Relaxed structures from a DFT study of GeCl4 adsorbed on α-cristobalite SiO2(101) with 4.9 single silanols per nm²

They can include metastable forms and reference structures, such as a clean host or a free molecule. Learned potentials proposed many of the starting structures, and made any amorphous part.

A slab (Cl4GeH16O64Si32), relaxed in r2SCAN+rVV10 with the first 40 atoms held:
117
Lattice="12.8567 0 0 -2.0524 12.6918 0 0 0 29" pbc="T T F"
H 7.08 2.814 5
H 3.353 5.987 5
H -0.375 9.16 5
H 8.755 12.333 5
H 1.73 0.184 5.474
H 10.859 3.357 5.474
H 7.132 6.53 5.474
H 3.405 9.703 5.474
O 5.86 1.102 6.332
O 2.133 4.275 6.332
O 11.262 7.448 6.332
O 7.535 10.621 6.332
Si 6.589 2.542 6.355
Si 2.862 5.715 6.355
Si -0.866 8.888 6.355
Si 8.264 12.061 6.355
Si 2.254 0.294 6.843
O 9.267 0.518 6.773
Si 11.383 3.467 6.843
O 5.539 3.691 6.773
Si 7.656 6.64 6.843
O 1.812 6.864 6.773
Si 3.929 9.813 6.843
O 10.941 10.037 6.773
O 0 2.816 6.898
O 9.129 5.989 6.898
O 5.402 9.162 6.898
O 1.675 12.335 6.898
Si 5.232 0.017 7.345
O 2.383 1.84 7.29
Si 1.505 3.19 7.345
O 11.512 5.013 7.29
Si 10.634 6.363 7.345
O 7.785 8.186 7.29
Si 6.907 9.536 7.345
O 4.058 11.358 7.29
O 7.806 2.577 7.414
O 4.078 5.75 7.414
O 0.351 8.923 7.414
O 9.48 12.096 7.414
Si 9.106 1.718 7.853
O 10.407 2.675 7.864
Si 5.378 4.891 7.853
O 6.679 5.849 7.863
Si 1.65 8.065 7.851
O 2.953 9.02 7.863
Si 10.78 11.238 7.853
O -0.775 12.194 7.863
O 5.244 0.661 8.824
O 1.521 3.831 8.824
O 10.648 7.006 8.824
O 6.923 10.184 8.822
O 5.198 4.306 9.348
O 1.452 7.494 9.349
O 8.918 1.14 9.351
O 10.592 10.664 9.353
O 0.042 2.192 10.247
O 9.17 5.368 10.246
O 5.446 8.546 10.241
O 1.717 11.71 10.245
Si 4.561 0.432 10.263
Si 0.837 3.603 10.262
Si 9.965 6.779 10.263
Si 6.24 9.958 10.261
O 3.549 1.648 10.59
O -0.173 4.822 10.583
O 8.957 7.997 10.589
O 5.231 11.175 10.587
Si 9.378 1.368 10.889
Si 5.652 4.54 10.887
Si 1.92 7.718 10.884
Si 11.051 10.888 10.892
O 3.391 7.11 11.131
O 10.846 0.761 11.16
O 9.496 2.938 11.239
O 7.121 3.939 11.172
O 5.765 6.114 11.221
O -0.337 10.282 11.161
O 2.038 9.284 11.252
O -1.689 12.457 11.25
O 5.719 0.455 11.394
Si 12.394 1.144 11.385
O 1.992 3.625 11.396
Si 8.671 4.316 11.383
O 11.123 6.795 11.395
Si 4.937 7.489 11.367
O 7.396 9.975 11.393
Si 1.212 10.664 11.385
Si 3.319 2.766 11.743
Si -0.406 5.937 11.737
Si 8.72 9.113 11.743
Si 4.993 12.289 11.742
O 8.314 0.596 11.834
O 4.589 3.763 11.827
O 0.863 6.936 11.829
O 9.989 10.11 11.835
O -0.223 1.819 12.848
O 8.928 4.983 12.848
O 5.171 8.147 12.84
O 1.454 11.341 12.847
H 0.682 1.775 13.185
O 2.975 2.043 13.161
H 9.838 4.943 13.172
O -0.75 5.21 13.154
H 6.081 8.113 13.17
O 8.359 8.388 13.156
H 2.36 11.292 13.182
O 4.639 11.563 13.156
H 3.382 1.19 13.343
H -0.33 4.365 13.342
H 8.77 7.54 13.352
H 5.065 10.723 13.356
Cl 2.85 5.756 14.177
Cl 6.296 5.373 14.564
Ge 4.479 5.904 15.518
Cl 4.624 7.887 16.25
Cl 4.153 4.591 17.148

A slab (Cl4GeH16O64Si32), relaxed in r2SCAN+rVV10 with the first 40 atoms held:
117
Lattice="12.8567 0 0 -2.0524 12.6918 0 0 0 29" pbc="T T F"
H 7.08 2.814 5
H 3.353 5.987 5
H -0.375 9.16 5
H 8.755 12.333 5
H 1.73 0.184 5.474
H 10.859 3.357 5.474
H 7.132 6.53 5.474
H 3.405 9.703 5.474
O 5.86 1.102 6.332
O 2.133 4.275 6.332
O 11.262 7.448 6.332
O 7.535 10.621 6.332
Si 6.589 2.542 6.355
Si 2.862 5.715 6.355
Si -0.866 8.888 6.355
Si 8.264 12.061 6.355
Si 2.254 0.294 6.843
O 9.267 0.518 6.773
Si 11.383 3.467 6.843
O 5.539 3.691 6.773
Si 7.656 6.64 6.843
O 1.812 6.864 6.773
Si 3.929 9.813 6.843
O 10.941 10.037 6.773
O 0 2.816 6.898
O 9.129 5.989 6.898
O 5.402 9.162 6.898
O 1.675 12.335 6.898
Si 5.232 0.017 7.345
O 2.383 1.84 7.29
Si 1.505 3.19 7.345
O 11.512 5.013 7.29
Si 10.634 6.363 7.345
O 7.785 8.186 7.29
Si 6.907 9.536 7.345
O 4.058 11.358 7.29
O 7.806 2.577 7.414
O 4.078 5.75 7.414
O 0.351 8.923 7.414
O 9.48 12.096 7.414
Si 9.105 1.719 7.852
O 10.408 2.674 7.864
Si 5.378 4.892 7.854
O 6.68 5.848 7.863
Si 1.651 8.065 7.853
O 2.952 9.021 7.863
Si 10.78 11.237 7.853
O -0.776 12.195 7.863
O 5.248 0.661 8.823
O 1.52 3.833 8.824
O 10.646 7.006 8.824
O 6.925 10.178 8.824
O 8.905 1.147 9.349
O 10.6 10.651 9.347
O 5.189 4.321 9.354
O 1.463 7.488 9.351
O 9.18 5.358 10.248
O 5.453 8.53 10.244
O 1.719 11.712 10.242
Si 4.567 0.431 10.262
O 0.046 2.2 10.255
Si 0.842 3.61 10.266
Si 9.967 6.775 10.265
Si 6.244 9.944 10.262
O 3.558 1.648 10.591
O -0.164 4.829 10.591
O 8.952 7.986 10.596
O 5.23 11.159 10.586
Si 9.376 1.366 10.884
Si 5.653 4.539 10.893
Si 1.928 7.714 10.887
Si 11.058 10.882 10.885
O 10.847 0.757 11.125
O 7.122 3.932 11.154
O 3.396 7.105 11.153
O 2.05 9.284 11.24
O -0.328 10.281 11.165
O -1.685 12.455 11.222
O 9.495 2.931 11.256
O 5.77 6.107 11.259
O 5.725 0.446 11.393
Si 12.392 1.136 11.373
O 2.001 3.628 11.395
Si 8.67 4.312 11.385
O 11.127 6.801 11.393
Si 4.943 7.487 11.383
O 7.399 9.968 11.395
Si 1.221 10.661 11.379
Si 3.323 2.763 11.746
Si -0.403 5.945 11.744
Si 8.726 9.109 11.746
Si 4.998 12.276 11.738
O 8.32 0.581 11.829
O 4.594 3.759 11.837
O 0.865 6.944 11.835
O 9.998 10.103 11.825
O 8.906 4.988 12.849
O 5.176 8.17 12.845
O 1.474 11.331 12.843
O -0.241 1.783 12.852
H 0.665 1.743 13.19
O 2.964 2.038 13.159
H 9.81 4.94 13.188
O -0.758 5.225 13.161
H 6.079 8.124 13.188
O 8.384 8.392 13.168
H 2.384 11.291 13.17
O 4.653 11.55 13.155
H 8.786 7.535 13.347
H 5.056 10.695 13.336
H 3.371 1.188 13.352
H -0.32 4.394 13.373
Cl 8.252 12.053 14.147
Cl -1.162 11.648 14.551
Ge 9.864 12.104 15.514
Cl 12.049 1.341 16.377
Cl 9.519 10.677 17.04

A slab (Cl4GeH16O64Si32), relaxed in r2SCAN+rVV10 with the first 40 atoms held:
117
Lattice="12.8567 0 0 -2.0524 12.6918 0 0 0 29" pbc="T T F"
H 7.08 2.814 5
H 3.353 5.987 5
H -0.375 9.16 5
H 8.755 12.333 5
H 1.73 0.184 5.474
H 10.859 3.357 5.474
H 7.132 6.53 5.474
H 3.405 9.703 5.474
O 5.86 1.102 6.332
O 2.133 4.275 6.332
O 11.262 7.448 6.332
O 7.535 10.621 6.332
Si 6.589 2.542 6.355
Si 2.862 5.715 6.355
Si -0.866 8.888 6.355
Si 8.264 12.061 6.355
Si 2.254 0.294 6.843
O 9.267 0.518 6.773
Si 11.383 3.467 6.843
O 5.539 3.691 6.773
Si 7.656 6.64 6.843
O 1.812 6.864 6.773
Si 3.929 9.813 6.843
O 10.941 10.037 6.773
O 0 2.816 6.898
O 9.129 5.989 6.898
O 5.402 9.162 6.898
O 1.675 12.335 6.898
Si 5.232 0.017 7.345
O 2.383 1.84 7.29
Si 1.505 3.19 7.345
O 11.512 5.013 7.29
Si 10.634 6.363 7.345
O 7.785 8.186 7.29
Si 6.907 9.536 7.345
O 4.058 11.358 7.29
O 7.806 2.577 7.414
O 4.078 5.75 7.414
O 0.351 8.923 7.414
O 9.48 12.096 7.414
Si 9.107 1.719 7.851
O 10.407 2.676 7.863
Si 5.378 4.891 7.852
O 6.679 5.848 7.863
Si 1.65 8.064 7.852
O 2.953 9.02 7.864
Si 10.781 11.238 7.851
O -0.775 12.195 7.863
O 5.253 0.662 8.822
O 1.523 3.833 8.823
O 10.647 7.008 8.823
O 6.906 10.175 8.828
O 8.929 1.139 9.348
O 5.192 4.303 9.346
O 1.451 7.488 9.348
O 10.599 10.663 9.35
O 0.054 2.187 10.244
O 9.172 5.369 10.244
O 1.745 11.696 10.242
Si 4.575 0.425 10.261
Si 0.846 3.6 10.263
Si 9.97 6.777 10.265
O 5.456 8.54 10.283
Si 6.244 9.954 10.281
O 3.554 1.634 10.586
O -0.166 4.814 10.592
O 8.963 7.993 10.603
O 5.244 11.174 10.628
Si 9.396 1.375 10.881
Si 5.66 4.525 10.882
Si 1.93 7.699 10.882
Si 11.076 10.883 10.883
O 7.131 3.916 11.145
O 3.395 7.074 11.119
O -0.312 10.276 11.142
O 10.86 0.757 11.161
O 9.522 2.945 11.228
O 5.779 6.095 11.231
O 2.06 9.266 11.248
O -1.669 12.452 11.247
O 5.729 0.457 11.393
Si 12.411 1.137 11.381
O 2.005 3.617 11.393
Si 8.675 4.311 11.375
O 11.131 6.792 11.393
Si 4.936 7.463 11.386
O 7.42 9.982 11.393
Si 1.238 10.647 11.378
Si 3.329 2.753 11.739
Si -0.401 5.932 11.743
Si 8.741 9.122 11.745
O 8.332 0.616 11.833
O 4.601 3.747 11.828
O 0.869 6.928 11.833
O 10.023 10.102 11.829
Si 5.009 12.31 11.762
O -0.209 1.808 12.847
O 8.908 4.971 12.846
O 1.473 11.321 12.843
O 5.118 8.084 12.875
H 0.699 1.766 13.18
O 2.977 2.028 13.154
H 9.816 4.936 13.176
O -0.754 5.209 13.159
H 6.017 8.118 13.225
O 8.393 8.427 13.177
H 2.374 11.264 13.189
O 4.648 11.65 13.203
H 3.393 1.179 13.339
H -0.342 4.358 13.344
H 8.837 7.605 13.406
H 5.232 10.991 13.593
Cl 8.359 11.929 14.164
Cl 6.216 9.636 15.585
Ge 8.027 10.723 15.863
Cl 9.635 9.394 16.192
Cl 7.799 11.956 17.567

A slab (Cl4GeH16O64Si32), relaxed in r2SCAN+rVV10 with the first 40 atoms held:
117
Lattice="12.8567 0 0 -2.0524 12.6918 0 0 0 29" pbc="T T F"
H 7.08 2.814 5
H 3.353 5.987 5
H -0.375 9.16 5
H 8.755 12.333 5
H 1.73 0.184 5.474
H 10.859 3.357 5.474
H 7.132 6.53 5.474
H 3.405 9.703 5.474
O 5.86 1.102 6.332
O 2.133 4.275 6.332
O 11.262 7.448 6.332
O 7.535 10.621 6.332
Si 6.589 2.542 6.355
Si 2.862 5.715 6.355
Si -0.866 8.888 6.355
Si 8.264 12.061 6.355
Si 2.254 0.294 6.843
O 9.267 0.518 6.773
Si 11.383 3.467 6.843
O 5.539 3.691 6.773
Si 7.656 6.64 6.843
O 1.812 6.864 6.773
Si 3.929 9.813 6.843
O 10.941 10.037 6.773
O 0 2.816 6.898
O 9.129 5.989 6.898
O 5.402 9.162 6.898
O 1.675 12.335 6.898
Si 5.232 0.017 7.345
O 2.383 1.84 7.29
Si 1.505 3.19 7.345
O 11.512 5.013 7.29
Si 10.634 6.363 7.345
O 7.785 8.186 7.29
Si 6.907 9.536 7.345
O 4.058 11.358 7.29
O 7.806 2.577 7.414
O 4.078 5.75 7.414
O 0.351 8.923 7.414
O 9.48 12.096 7.414
Si 9.105 1.718 7.854
O 10.407 2.674 7.864
Si 5.378 4.892 7.853
O 6.68 5.848 7.864
Si 1.65 8.064 7.852
O 2.953 9.02 7.864
Si 10.78 11.238 7.853
O -0.775 12.194 7.863
O 5.25 0.663 8.821
O 1.517 3.832 8.824
O 10.651 7.004 8.824
O 6.923 10.181 8.823
O 1.457 7.486 9.348
O 8.915 1.146 9.354
O 5.187 4.321 9.352
O 10.59 10.664 9.352
O 0.049 2.184 10.248
O 9.187 5.351 10.245
O 5.464 8.52 10.235
O 1.723 11.702 10.229
Si 4.567 0.423 10.257
Si 0.84 3.598 10.265
Si 9.974 6.768 10.265
Si 6.246 9.94 10.262
O 3.549 1.633 10.586
O -0.17 4.813 10.598
O 8.959 7.98 10.593
O 5.227 11.147 10.595
Si 9.376 1.359 10.893
Si 5.653 4.533 10.89
Si 1.925 7.711 10.884
Si 11.052 10.881 10.891
O 7.125 3.93 11.146
O 3.396 7.107 11.138
O 10.848 0.755 11.153
O 2.042 9.281 11.236
O -0.333 10.277 11.152
O 9.493 2.926 11.265
O 5.764 6.098 11.267
O -1.688 12.449 11.257
O 5.724 0.442 11.388
Si 12.395 1.137 11.385
O 2.003 3.621 11.391
Si 8.671 4.309 11.383
O 11.132 6.791 11.395
Si 4.943 7.482 11.373
O 7.404 9.963 11.391
Si 1.216 10.659 11.37
Si 3.321 2.751 11.738
Si -0.399 5.934 11.748
Si 8.726 9.099 11.745
Si 4.993 12.269 11.743
O 8.317 0.573 11.832
O 4.599 3.738 11.828
O 0.87 6.932 11.832
O 9.996 10.097 11.834
O -0.227 1.814 12.848
O 8.901 4.993 12.845
O 5.171 8.177 12.832
O 1.459 11.34 12.831
H 0.68 1.773 13.183
O 2.966 2.035 13.156
H 9.803 4.944 13.19
O -0.746 5.219 13.169
H 6.071 8.128 13.187
O 8.371 8.375 13.159
H 2.372 11.312 13.155
O 4.629 11.55 13.158
H 8.762 7.513 13.336
H 5.017 10.689 13.348
H 3.378 1.187 13.352
H -0.326 4.376 13.366
Cl 3.593 5.524 14.309
Cl 2.297 8.739 14.62
Ge 3.418 7.214 15.567
Cl 5.338 7.94 16.1
Cl 2.409 6.64 17.339
